Relaxed structures from a DFT study of C on As's site at the Ga core of the 90° Shockley partial in GaAs (F-43m)

They can include metastable forms and reference structures, such as a clean host or a free molecule. Learned potentials proposed many of the starting structures, and made any amorphous part.

The defect in the dipole's cell (As287CGa288, charge -1), relaxed in r2SCAN:
576
Lattice="19.6274 -19.6999 0.0151 21.968 19.6999 -0.0305 0 0 16.0337" pbc="T T T"
As 20.438 -16.826 0.011
Ga 22.734 -16.001 0.008
As 15.682 -13.526 0.011
Ga 18.007 -12.708 0.012
As 10.981 -10.243 0.023
As 17.973 -10.248 0.009
Ga 20.295 -9.435 0.006
As 20.328 -6.976 0.007
As 27.204 -6.996 -0.001
Ga 22.645 -6.154 0.002
Ga 29.506 -6.206 0.017
Ga 8.606 -6.087 0.019
Ga 15.707 -6.132 0.003
As 15.832 -3.68 -0.002
As 22.766 -3.693 0.001
As 29.562 -3.745 0.012
As 8.52 -3.628 0.016
Ga 3.813 -2.862 0.015
Ga 18.191 -2.867 0.002
Ga 25.085 -2.867 -0.008
As 18.529 -0.424 0.001
Ga 1.117 0.414 0.02
As 35.446 2.83 0.004
As 21.124 2.869 -0.008
Ga 23.456 3.706 -0.008
Ga 37.761 3.715 -0.012
As 30.599 6.111 0.031
As 16.683 6.166 -0.004
As 23.574 6.162 -0.005
Ga 18.976 6.976 -0.008
Ga 25.904 6.981 0.001
Ga 32.938 6.967 0.001
As 19.01 9.426 -0.001
As 25.946 9.443 -0.002
Ga 14.42 10.189 0.018
Ga 21.307 10.258 -0.009
Ga 28.273 10.274 0.011
As 21.276 12.715 -0.011
As 28.254 12.74 -0.005
Ga 16.683 13.457 -0.012
Ga 23.579 13.544 -0.013
As 23.474 15.999 -0.021
Ga 18.848 16.798 -0.021
As 3.461 -0.413 0.073
Ga 7.921 0.411 0.051
Ga 30.582 3.625 0.085
As 14.402 12.633 0.064
Ga 31.872 -3.018 0.214
Ga 13.869 0.614 0.286
As 32.429 -0.626 0.724
Ga 11.632 0.611 1.345
As 34.723 -0.616 1.743
As 12.238 -3.543 1.848
As 10.946 2.947 1.776
Ga 12.179 -6.025 1.944
As 28.79 -0.474 1.948
Ga 24.323 0.424 1.932
Ga 6.556 3.742 1.915
Ga 13.194 3.793 1.933
Ga 8.733 6.951 1.896
As 16.986 -16.813 2.013
Ga 19.295 -15.986 2.015
As 19.176 -13.533 2.012
As 26.059 -13.517 1.974
Ga 14.474 -12.736 2.018
Ga 21.485 -12.718 2.006
As 14.467 -10.253 2.012
As 21.444 -10.262 2.007
As 28.317 -10.301 1.969
Ga 30.616 -9.525 1.991
Ga 9.817 -9.375 2.031
Ga 16.805 -9.429 2.016
Ga 23.748 -9.437 2.004
As 30.605 -7.092 2.004
As 16.842 -6.962 2.021
As 23.772 -6.983 2.005
As 9.831 -6.884 2.019
Ga 19.181 -6.151 2.013
Ga 26.078 -6.181 2.001
As 5.03 -3.664 2.026
As 19.308 -3.691 2.018
As 26.168 -3.721 1.998
Ga 35.105 -3.037 2.007
Ga 21.644 -2.858 2.002
Ga 28.471 -2.934 2.012
Ga 14.683 -2.802 1.982
As 21.969 -0.409 1.984
Ga 17.493 0.412 2.032
Ga 39.277 0.433 1.971
As 4.282 2.874 1.98
As 17.662 2.87 1.974
As 24.626 2.873 1.985
Ga 34.156 3.58 2.01
Ga 19.974 3.693 1.987
Ga 26.999 3.673 1.996
As 20.111 6.149 1.996
As 27.083 6.143 1.999
As 34.101 6.081 1.996
As 13.257 6.221 1.978
Ga 15.554 6.97 2.001
Ga 22.42 6.983 1.998
Ga 29.432 6.952 2.04
As 15.574 9.41 2.02
As 22.465 9.443 1.998
As 29.462 9.44 2.015
Ga 17.861 10.232 2.004
Ga 24.78 10.273 2
As 17.828 12.683 2.005
As 24.76 12.734 1.995
Ga 20.112 13.521 1.995
Ga 27.08 13.577 2.001
As 20.004 15.976 1.984
Ga 22.285 16.817 1.981
As 21.963 19.274 1.984
Ga 32.889 -6.312 2.111
Ga 7.353 -2.779 2.063
As 15.21 -0.398 2.066
Ga 4.664 0.423 2.062
As 31.706 2.776 2.138
As 32.854 -3.877 2.237
As 7.046 -0.33 2.202
Ga 31.033 0.399 2.453
As 11.755 -0.354 3.662
Ga 11.196 -2.74 3.92
As 38.08 -0.427 3.915
Ga 27.644 0.406 3.903
Ga 35.696 0.417 3.88
As 14.265 2.869 3.941
Ga 9.871 3.785 3.859
As 9.85 6.218 3.925
As 20.461 -16.822 4.011
Ga 22.763 -16 4.006
As 15.679 -13.536 4.017
As 22.631 -13.549 4.008
Ga 18.006 -12.717 4.015
Ga 24.926 -12.734 3.995
As 10.98 -10.251 4.028
As 17.975 -10.258 4.015
As 24.873 -10.285 4.001
Ga 27.175 -9.507 3.981
Ga 13.305 -9.373 4.007
Ga 20.297 -9.442 4.012
As 27.165 -7.065 3.998
As 20.331 -6.984 4.012
As 13.322 -6.884 3.986
Ga 29.47 -6.343 4.007
Ga 22.644 -6.155 4.007
Ga 15.683 -6.102 4.024
Ga 8.674 -5.989 4.03
As 29.461 -3.924 3.999
As 36.236 -3.769 4.031
As 22.761 -3.698 4.003
As 15.78 -3.638 4.032
As 8.702 -3.485 4.034
Ga 3.79 -2.873 4.019
Ga 25.076 -2.88 3.999
Ga 18.16 -2.845 4.018
As 3.452 -0.418 4.016
As 25.346 -0.424 3.974
Ga 1.136 0.421 3.994
Ga 20.865 0.421 4.023
As 28.141 2.832 4.025
As 21.127 2.874 3.991
As 35.419 2.862 3.997
As 7.585 2.992 3.975
Ga 16.558 3.676 3.994
Ga 23.463 3.702 3.99
Ga 37.76 3.704 3.98
As 16.67 6.133 4.005
As 23.585 6.164 3.997
Ga 12.14 7 3.985
Ga 18.966 6.956 4.002
Ga 25.916 6.99 4
Ga 32.939 6.955 4.009
As 12.128 9.432 4.002
As 19.005 9.41 4.004
As 25.965 9.46 4
Ga 14.435 10.185 4.032
Ga 21.301 10.249 4.003
Ga 28.297 10.308 4.01
As 21.27 12.706 3.999
As 28.306 12.791 4.001
Ga 16.686 13.478 4.017
Ga 23.572 13.535 3.996
As 23.459 15.989 3.987
Ga 18.851 16.818 3.98
As 18.52 -0.402 4.077
Ga 14.056 0.397 4.055
Ga 30.564 3.617 4.132
As 30.593 6.104 4.073
As 14.421 12.617 4.076
Ga 31.67 -3.047 4.24
Ga 8.082 0.605 4.297
As 31.154 -0.641 4.769
Ga 10.314 0.606 5.357
As 28.85 -0.624 5.761
As 34.777 -0.479 5.927
Ga 39.258 0.422 5.93
As 10.928 2.936 5.893
As 16.973 -16.82 6.016
Ga 19.294 -15.997 6.019
As 19.17 -13.541 6.021
As 26.051 -13.509 6.019
Ga 14.509 -12.691 6.021
Ga 21.483 -12.729 6.018
As 21.44 -10.272 6.016
As 28.314 -10.275 5.996
As 14.483 -10.221 6.011
Ga 23.744 -9.45 6.005
Ga 30.614 -9.496 6.024
Ga 9.815 -9.381 6.033
Ga 16.819 -9.419 6.017
As 30.604 -7.062 6.036
As 16.855 -6.961 6.013
As 23.76 -6.999 6.01
As 9.828 -6.891 6.033
Ga 26.069 -6.222 6.007
Ga 19.19 -6.149 6.014
Ga 12.176 -6.038 6.014
As 26.131 -3.769 6.009
As 5.003 -3.693 6.018
As 19.316 -3.694 6.01
As 12.228 -3.554 6.016
Ga 28.427 -3.03 5.984
Ga 21.652 -2.863 6.009
Ga 35.078 -2.945 6.017
Ga 7.312 -2.803 6.021
As 21.985 -0.415 6.018
Ga 24.301 0.438 5.997
As 4.247 2.876 6.01
As 17.678 2.865 6.008
As 24.601 2.885 6.006
Ga 13.221 3.705 5.962
Ga 19.994 3.684 6.002
Ga 26.961 3.701 6.001
Ga 34.234 3.696 6.038
Ga 6.516 3.75 6.011
As 20.112 6.144 6.006
As 13.251 6.157 5.984
As 27.069 6.163 6.013
As 34.154 6.16 6.012
Ga 8.72 6.983 5.954
Ga 15.546 6.95 6.013
Ga 22.423 6.974 6.002
Ga 29.414 6.979 6.049
As 15.571 9.395 6.035
As 22.464 9.434 6.005
As 29.454 9.456 6.024
Ga 17.863 10.216 6.009
Ga 24.779 10.26 6.005
As 17.838 12.665 6.009
As 24.75 12.719 6
Ga 20.115 13.529 6.001
Ga 27.066 13.554 5.999
As 20.008 15.989 5.989
Ga 22.291 16.829 5.99
As 21.985 19.29 5.968
Ga 32.898 -6.297 6.09
Ga 14.641 -2.774 6.06
As 6.758 -0.397 6.107
Ga 4.478 0.413 6.058
Ga 17.317 0.419 6.075
As 32.867 -3.86 6.171
As 14.927 -0.327 6.209
As 31.906 2.827 6.151
Ga 32.549 0.444 6.458
As 10.21 -0.363 7.669
Ga 10.82 -2.748 7.927
As 25.505 -0.424 7.936
Ga 27.896 0.418 7.896
Ga 35.931 0.393 7.883
As 20.451 -16.823 8.03
Ga 22.751 -16 8.035
As 15.683 -13.526 8.027
As 22.635 -13.542 8.024
Ga 18.009 -12.709 8.027
Ga 24.919 -12.682 8.014
As 10.98 -10.242 8.041
As 17.974 -10.249 8.024
As 24.885 -10.239 8.013
Ga 27.196 -9.462 8.01
Ga 13.313 -9.396 8.022
Ga 20.297 -9.436 8.02
As 20.329 -6.976 8.022
As 27.208 -7.008 8.017
As 13.35 -6.92 8.005
Ga 22.647 -6.155 8.017
Ga 29.507 -6.209 8.033
Ga 8.597 -6.097 8.039
Ga 15.705 -6.132 8.02
As 36.228 -3.795 8.004
As 15.83 -3.679 8.017
As 22.766 -3.694 8.016
As 29.563 -3.748 8.027
As 8.508 -3.642 8.044
Ga 3.816 -2.856 8.035
Ga 18.189 -2.864 8.02
Ga 25.086 -2.869 8.006
As 18.53 -0.42 8.021
As 38.227 -0.434 7.965
Ga 1.121 0.417 8.044
Ga 20.848 0.422 8.001
As 35.448 2.831 8.019
As 7.633 2.879 8
As 21.117 2.873 8.019
As 28.178 2.859 7.981
As 14.341 2.998 8.004
Ga 16.62 3.745 8.017
Ga 23.451 3.707 8.013
Ga 37.763 3.716 8.002
Ga 9.88 3.76 7.957
As 30.599 6.111 8.047
As 9.844 6.194 7.961
As 16.701 6.182 8.02
As 23.572 6.163 8.014
Ga 12.141 6.967 7.995
Ga 18.991 6.987 8.013
Ga 25.902 6.979 8.019
Ga 32.937 6.968 8.017
As 12.133 9.402 8.001
As 19.019 9.435 8.018
As 25.943 9.441 8.016
Ga 14.426 10.197 8.041
Ga 21.314 10.264 8.01
Ga 28.27 10.27 8.029
As 21.28 12.72 8.007
As 28.248 12.734 8.013
Ga 16.686 13.461 8.007
Ga 23.583 13.548 8.005
As 23.477 16.004 7.996
Ga 18.849 16.8 7.996
As 3.466 -0.406 8.108
Ga 7.911 0.398 8.096
Ga 30.581 3.625 8.101
As 14.403 12.639 8.083
Ga 31.872 -3.019 8.231
Ga 13.87 0.616 8.301
As 32.429 -0.627 8.74
Ga 11.637 0.649 9.373
As 34.723 -0.615 9.759
As 12.23 -3.516 9.902
Ga 24.323 0.424 9.948
As 16.986 -16.813 10.027
Ga 19.295 -15.985 10.031
As 19.177 -13.532 10.028
As 26.053 -13.501 10.004
Ga 14.474 -12.736 10.033
Ga 21.486 -12.718 10.026
As 14.468 -10.253 10.028
As 21.445 -10.262 10.023
As 28.317 -10.291 10.013
Ga 30.617 -9.519 10.017
Ga 9.818 -9.374 10.049
Ga 16.806 -9.429 10.031
Ga 23.748 -9.438 10.022
As 30.606 -7.088 10.022
As 16.844 -6.962 10.037
As 23.773 -6.984 10.02
As 9.831 -6.882 10.038
Ga 19.182 -6.152 10.028
Ga 26.079 -6.181 10.015
Ga 12.175 -6.007 9.977
As 5.034 -3.656 10.046
As 19.309 -3.692 10.033
As 26.169 -3.722 10.012
Ga 35.105 -3.036 10.024
Ga 21.645 -2.859 10.017
Ga 28.471 -2.934 10.028
Ga 14.683 -2.798 10.001
As 28.79 -0.474 9.964
As 21.97 -0.41 10.001
Ga 39.276 0.434 9.988
As 4.275 2.877 10.027
As 10.935 2.946 9.99
As 17.668 2.871 10.041
As 24.627 2.873 10.002
Ga 34.156 3.58 10.024
Ga 19.979 3.694 10.029
Ga 27 3.673 10.013
Ga 6.538 3.763 9.999
Ga 13.188 3.8 9.989
As 20.113 6.15 10.02
As 27.083 6.143 10.016
As 34.101 6.082 10.012
As 13.258 6.227 10.025
Ga 8.728 6.964 9.987
Ga 15.556 6.973 10.025
Ga 22.422 6.985 10.019
As 15.576 9.412 10.041
As 22.466 9.445 10.018
As 29.462 9.44 10.032
Ga 17.862 10.234 10.023
Ga 24.781 10.276 10.019
As 17.829 12.684 10.023
As 24.762 12.738 10.013
Ga 20.113 13.522 10.012
Ga 27.082 13.583 10.02
As 20.005 15.977 10
Ga 22.285 16.818 9.998
As 21.961 19.275 10.003
Ga 32.89 -6.31 10.13
Ga 7.355 -2.758 10.094
As 15.208 -0.398 10.082
Ga 4.688 0.429 10.099
Ga 17.491 0.413 10.052
Ga 29.432 6.952 10.058
As 31.706 2.776 10.153
As 32.855 -3.876 10.255
As 7.08 -0.304 10.271
Ga 31.034 0.399 10.468
As 11.701 -0.256 11.733
As 38.077 -0.428 11.931
Ga 27.645 0.406 11.919
Ga 35.694 0.418 11.897
As 20.447 -16.823 12.033
Ga 22.743 -15.998 12.036
As 15.678 -13.538 12.032
As 22.626 -13.546 12.03
Ga 18.006 -12.717 12.031
Ga 24.922 -12.728 12.029
As 10.982 -10.252 12.045
As 17.975 -10.258 12.03
As 24.87 -10.279 12.023
Ga 27.168 -9.489 12.012
Ga 13.306 -9.374 12.024
Ga 20.297 -9.442 12.027
As 27.161 -7.052 12.019
As 20.331 -6.984 12.027
As 13.325 -6.884 12.004
Ga 29.469 -6.338 12.026
Ga 22.645 -6.156 12.022
Ga 15.685 -6.103 12.039
Ga 8.677 -5.984 12.048
As 29.461 -3.921 12.016
As 36.236 -3.769 12.048
As 22.762 -3.699 12.019
As 15.782 -3.64 12.048
Ga 3.788 -2.872 12.037
Ga 25.076 -2.879 12.013
Ga 18.163 -2.848 12.034
Ga 11.178 -2.661 11.965
As 3.452 -0.419 12.035
As 25.347 -0.424 11.989
Ga 1.135 0.421 12.012
Ga 20.865 0.418 12.04
As 28.143 2.831 12.04
As 14.191 2.867 12.014
As 21.137 2.87 12.019
As 35.417 2.862 12.013
As 7.635 3.043 12.028
Ga 16.497 3.673 12.045
Ga 23.47 3.701 12.011
Ga 37.758 3.704 11.995
As 16.658 6.126 12.029
As 9.868 6.181 11.987
As 23.587 6.164 12.016
Ga 12.134 7.013 12.039
Ga 18.957 6.95 12.023
Ga 25.918 6.991 12.018
Ga 32.94 6.955 12.026
As 12.128 9.441 12.024
As 19 9.405 12.023
As 25.966 9.461 12.018
Ga 21.297 10.246 12.022
Ga 28.298 10.311 12.027
As 21.268 12.703 12.017
As 28.309 12.794 12.018
Ga 16.685 13.478 12.035
Ga 23.57 13.534 12.014
As 23.457 15.988 12.004
Ga 18.851 16.818 11.997
As 8.703 -3.481 12.057
As 18.52 -0.407 12.094
Ga 14.037 0.396 12.059
Ga 30.566 3.617 12.148
As 30.594 6.104 12.09
Ga 14.434 10.186 12.055
As 14.422 12.618 12.095
Ga 9.988 3.73 12.23
Ga 31.67 -3.045 12.258
Ga 8.187 0.67 12.374
As 31.155 -0.639 12.786
Ga 10.442 1.011 13.467
As 28.851 -0.622 13.778
As 34.777 -0.478 13.944
Ga 39.254 0.421 13.946
C 10.894 2.979 13.871
Ga 12.814 3.557 13.943
As 16.964 -16.822 14.033
Ga 19.281 -15.997 14.037
As 19.165 -13.541 14.039
As 26.057 -13.507 14.041
Ga 14.51 -12.694 14.037
Ga 21.477 -12.727 14.036
As 21.436 -10.269 14.035
As 28.311 -10.265 14.017
As 14.485 -10.226 14.024
Ga 30.61 -9.489 14.044
Ga 9.818 -9.38 14.05
Ga 16.82 -9.42 14.033
Ga 23.739 -9.447 14.026
As 16.857 -6.962 14.029
As 23.758 -6.996 14.029
As 9.831 -6.889 14.049
Ga 19.192 -6.151 14.03
Ga 26.064 -6.211 14.026
Ga 12.176 -6.031 14.027
As 26.129 -3.761 14.027
As 5.003 -3.693 14.033
As 19.318 -3.696 14.026
As 12.235 -3.545 14.021
Ga 28.427 -3.028 14.001
Ga 21.653 -2.865 14.026
Ga 35.078 -2.944 14.034
Ga 7.309 -2.797 14.031
As 21.986 -0.418 14.034
Ga 24.303 0.436 14.014
As 4.236 2.873 14.028
As 17.668 2.857 14.024
As 24.61 2.883 14.024
Ga 6.502 3.745 14.029
Ga 19.985 3.682 14.019
Ga 26.967 3.701 14.018
As 13.207 6.057 13.996
As 20.109 6.141 14.023
As 27.072 6.163 14.03
As 34.154 6.159 14.029
Ga 15.493 6.901 14.03
Ga 8.733 6.995 13.984
Ga 22.42 6.972 14.019
As 22.462 9.432 14.022
As 29.456 9.458 14.04
Ga 17.843 10.197 14.026
Ga 24.777 10.259 14.022
As 17.83 12.65 14.026
As 24.75 12.718 14.017
Ga 20.107 13.52 14.018
Ga 27.067 13.555 14.015
As 20.003 15.982 14.006
Ga 22.287 16.824 14.007
As 21.978 19.285 13.982
As 30.603 -7.056 14.054
Ga 32.898 -6.295 14.107
Ga 14.647 -2.77 14.073
As 6.782 -0.394 14.1
Ga 4.498 0.412 14.066
Ga 17.308 0.413 14.089
Ga 34.235 3.696 14.055
Ga 29.417 6.98 14.066
As 15.551 9.36 14.052
As 32.867 -3.859 14.188
As 14.92 -0.328 14.218
As 31.907 2.828 14.168
Ga 32.55 0.444 14.476
As 10.226 -0.312 15.638
Ga 10.034 3.622 15.587
Ga 10.827 -2.709 15.907
Ga 27.896 0.418 15.914
Ga 35.931 0.393 15.901
As 14.242 2.994 15.932
As 9.86 6.099 15.933
As 22.631 -13.542 16.039
Ga 24.917 -12.685 16.024
As 24.882 -10.239 16.032
Ga 13.315 -9.402 16.034
Ga 27.19 -9.447 16.02
As 13.355 -6.93 16.01
As 36.227 -3.798 16.02
As 25.505 -0.422 15.955
As 38.227 -0.436 15.983
Ga 20.847 0.419 16.016
As 7.712 2.887 15.963
As 28.18 2.859 15.999
Ga 16.541 3.729 15.994
Ga 12.122 6.956 15.974
As 12.129 9.393 16.013
